Relaxed structures: Pd7Al3

In Pd7Al3, one Al atom in 9 (10-fold site) was replaced by In or Hg. All runs used one cell of 30 atoms, in which the atoms and the lattice relaxed.

Pd7Al3 (P-1), relaxed in r2SCAN:
{"group": "P-1", "cell": {"a": 4.059, "b": 5.416, "c": 7.082, "alpha": 75.83, "beta": 73.38, "gamma": 89.97}, "sites": [["Al", "1c", 0, 0.5, 0], ["Al", "2i", 0.1926, 0.1576, 0.6156], ["Pd", "1a", 0, 0, 0], ["Pd", "2i", 0.2072, 0.64, 0.5857], ["Pd", "2i", 0.3751, 0.1161, 0.2487], ["Pd", "2i", 0.4167, 0.6433, 0.1661]]}

Pd7Al3 (P-1), relaxed in PBEsol:
{"group": "P-1", "cell": {"a": 4.037, "b": 5.383, "c": 7.058, "alpha": 75.64, "beta": 73.43, "gamma": 89.98}, "sites": [["Al", "1c", 0, 0.5, 0], ["Al", "2i", 0.1926, 0.1559, 0.6156], ["Pd", "1a", 0, 0, 0], ["Pd", "2i", 0.2071, 0.6406, 0.5859], ["Pd", "2i", 0.3768, 0.12, 0.2453], ["Pd", "2i", 0.4156, 0.6451, 0.1685]]}

Pd7Al3 (P-1), relaxed in HSE06:
{"group": "P-1", "cell": {"a": 4.05, "b": 5.434, "c": 7.082, "alpha": 75.67, "beta": 73.41, "gamma": 89.97}, "sites": [["Al", "1c", 0, 0.5, 0], ["Al", "2i", 0.1918, 0.1613, 0.617], ["Pd", "1a", 0, 0, 0], ["Pd", "2i", 0.2072, 0.64, 0.5858], ["Pd", "2i", 0.3733, 0.1132, 0.2524], ["Pd", "2i", 0.4178, 0.6427, 0.1641]]}

In substituting for Al (10-fold site) in Pd7Al3 (P-1), 1 in 9, relaxed in r2SCAN:
30
Lattice="1.3814 -4.0802 -5.2597 -6.8277 2.0416 -0.0102 1.3795 8.1632 -5.2624" pbc="T T T"
Pd -3.435 4.068 -8.656
Pd -0.506 4.014 -8.608
Al -4.735 2.038 -7.893
Al -4.74 6.123 -7.893
Pd -2.087 2.048 -7.193
Pd 0.71 6.098 -7.158
Pd 0.764 2.013 -7.14
Pd -2.138 6.097 -7.058
Al -1.014 0.017 -6.105
Al -1.017 4.061 -6.084
Al -1.095 8.171 -6.057
Pd -3.607 0.099 -5.938
Pd -3.584 4.041 -5.88
Pd -3.653 8.106 -5.937
Pd 1.382 4.055 -5.271
Pd 1.374 0.022 -5.235
Pd -0.476 2.048 -4.655
Pd -0.465 6.091 -4.657
Pd -0.417 -2.011 -4.643
Al -3.039 6.113 -4.462
In -3.064 -2.025 -4.432
Al -3.033 2.036 -4.431
Pd -4.79 0.016 -3.4
Pd -4.802 4.087 -3.408
Pd -1.952 4.085 -3.386
Pd -1.889 0.067 -3.288
Al -6.134 2.051 -2.627
Pd -3.508 2.06 -1.911
Pd -0.647 2.098 -1.88
Pd -0.098 0.001 -0.068

In substituting for Al (10-fold site) in Pd7Al3 (P-1), 1 in 9, relaxed in PBEsol:
30
Lattice="1.3839 -4.0542 -5.225 -6.8071 2.0298 -0.0024 1.3798 8.1112 -5.2281" pbc="T T T"
Pd -3.395 4.041 -8.603
Pd -0.498 3.989 -8.541
Al -4.718 6.088 -7.838
Pd -2.077 2.034 -7.131
Pd 0.749 2.001 -7.081
Pd 0.694 6.064 -7.094
Pd -2.124 6.063 -7.011
Al -1.008 0.014 -6.047
Al -1.014 4.038 -6.028
Al -1.081 8.122 -6.01
Pd -3.611 0.087 -5.917
Pd -3.585 4.023 -5.858
Pd -3.651 8.059 -5.915
Pd -5.429 2.05 -5.207
Pd 1.381 4.034 -5.238
Pd -0.393 -2.002 -4.583
Pd -0.45 2.037 -4.599
Pd -0.447 6.057 -4.603
In -3.037 -2.016 -4.41
Al -3.015 2.022 -4.415
Al -3.029 6.078 -4.432
Pd -4.746 0.017 -3.384
Pd -4.763 4.064 -3.392
Pd -1.943 4.059 -3.361
Pd -1.877 0.066 -3.271
Al -6.112 2.038 -2.604
Al -6.102 6.078 -2.614
Pd -3.495 2.047 -1.9
Pd -0.668 2.079 -1.853
Pd -0.09 0 -0.057

In substituting for Al (10-fold site) in Pd7Al3 (P-1), 1 in 9, relaxed in HSE06:
30
Lattice="1.3922 -4.0742 -5.2751 -6.8282 2.038 0.0042 1.3913 8.1504 -5.277" pbc="T T T"
Pd -3.43 4.066 -8.667
Pd -0.486 4.004 -8.639
Al -4.714 2.037 -7.899
Al -4.726 6.11 -7.902
Pd -2.07 2.047 -7.215
Pd 0.793 2.009 -7.16
Pd 0.739 6.081 -7.182
Pd -2.123 6.084 -7.067
Al -0.988 0.019 -6.135
Al -0.985 4.053 -6.123
Al -1.072 8.157 -6.082
Pd -3.571 0.113 -5.925
Pd -3.549 4.027 -5.87
Pd -3.622 8.088 -5.926
Pd -5.431 6.083 -5.28
Pd 1.382 0.024 -5.246
Pd -0.425 -2.006 -4.67
Pd -0.492 2.047 -4.682
Pd -0.47 6.074 -4.682
Al -3.039 6.096 -4.455
In -3.068 -2.018 -4.421
Al -3.044 2.035 -4.402
Pd -4.799 0.012 -3.391
Pd -4.811 4.079 -3.399
Pd -1.945 4.078 -3.387
Pd -1.882 0.07 -3.286
Al 0.694 0.009 -2.627
Pd -3.509 2.058 -1.895
Pd -0.625 2.102 -1.887
Pd -0.099 0.001 -0.078

Hg substituting for Al (10-fold site) in Pd7Al3 (P-1), 1 in 9, relaxed in r2SCAN:
30
Lattice="1.3946 -4.0918 -5.2549 -6.8381 2.0438 0.0072 1.3983 8.1834 -5.2539" pbc="T T T"
Pd -0.458 4.007 -8.596
Pd -3.417 4.062 -8.629
Al -4.709 2.037 -7.85
Al -4.711 6.141 -7.859
Pd -2.053 2.053 -7.194
Pd 0.791 2.017 -7.132
Pd 0.716 6.098 -7.146
Pd -2.129 6.103 -7.021
Al -1.013 0.013 -6.078
Al -0.997 4.067 -6.079
Al -1.103 8.194 -6.022
Pd -3.606 0.144 -5.938
Pd -3.564 4.031 -5.857
Pd -3.664 8.102 -5.934
Pd -5.437 6.094 -5.252
Pd 1.381 0.034 -5.229
Pd -0.388 -2.006 -4.624
Pd -0.472 2.056 -4.648
Pd -0.447 6.084 -4.645
Al -3.015 6.127 -4.469
Hg -3.066 -2.026 -4.437
Al -3.025 2.032 -4.4
Pd -4.779 0.034 -3.385
Pd -4.799 4.092 -3.393
Pd -1.946 4.094 -3.371
Pd -1.866 0.075 -3.25
Al -6.139 2.048 -2.603
Pd -3.512 2.072 -1.901
Pd -0.65 2.111 -1.875
Pd -0.137 -0.005 -0.077

Hg substituting for Al (10-fold site) in Pd7Al3 (P-1), 1 in 9, relaxed in PBEsol:
30
Lattice="1.3961 -4.0588 -5.2196 -6.819 2.0298 0.0122 1.3963 8.1207 -5.222" pbc="T T T"
Pd -3.375 4.032 -8.582
Pd -0.46 3.982 -8.52
Al -4.701 2.022 -7.807
Al -4.694 6.1 -7.814
Pd -2.049 2.035 -7.126
Pd 0.77 2.003 -7.071
Pd 0.693 6.061 -7.079
Pd -2.113 6.065 -6.987
Al -1.013 0.006 -6.015
Al -1.001 4.041 -6.015
Al -1.09 8.14 -5.973
Pd -3.621 0.121 -5.926
Pd -3.666 8.045 -5.923
Pd -3.571 4.016 -5.842
Pd 1.387 0.032 -5.2
Pd 1.396 4.027 -5.23
Pd -0.36 -1.996 -4.553
Pd -0.445 2.04 -4.589
Pd -0.433 6.051 -4.588
Hg -3.03 -2.016 -4.426
Al -3.007 2.015 -4.398
Al -3.012 6.088 -4.438
Pd -4.727 0.031 -3.378
Pd -4.759 4.067 -3.384
Pd -1.941 4.065 -3.349
Pd -1.86 0.07 -3.234
Al -6.116 2.032 -2.582
Pd -3.502 2.055 -1.899
Pd -0.68 2.088 -1.844
Pd -0.118 -0.004 -0.061

Hg substituting for Al (10-fold site) in Pd7Al3 (P-1), 1 in 9, relaxed in HSE06:
30
Lattice="1.406 -4.0888 -5.2702 -6.8377 2.0408 0.0234 1.4111 8.1727 -5.2651" pbc="T T T"
Pd -0.435 3.995 -8.634
Pd -3.408 4.06 -8.636
Al -4.686 2.036 -7.853
Al -4.692 6.127 -7.866
Pd 0.822 2.013 -7.151
Pd -2.032 2.051 -7.217
Pd 0.746 6.076 -7.17
Pd -2.113 6.09 -7.026
Al -0.991 0.013 -6.1
Al -0.96 4.058 -6.122
Al -1.082 8.182 -6.04
Pd -3.568 0.165 -5.921
Pd -3.63 8.084 -5.919
Pd -3.526 4.013 -5.844
Pd 1.386 0.039 -5.238
Pd -5.418 6.078 -5.247
Pd -0.392 -2.003 -4.651
Pd -0.49 2.057 -4.674
Pd -0.45 6.062 -4.667
Al -3.011 6.108 -4.463
Hg -3.069 -2.017 -4.428
Al -3.037 2.032 -4.362
Pd -4.786 0.033 -3.372
Pd -4.809 4.084 -3.38
Pd -1.94 4.088 -3.364
Pd -1.858 0.078 -3.244
Al -6.138 2.044 -2.591
Pd -3.513 2.071 -1.877
Pd -0.626 2.117 -1.88
Pd -0.143 -0.008 -0.088
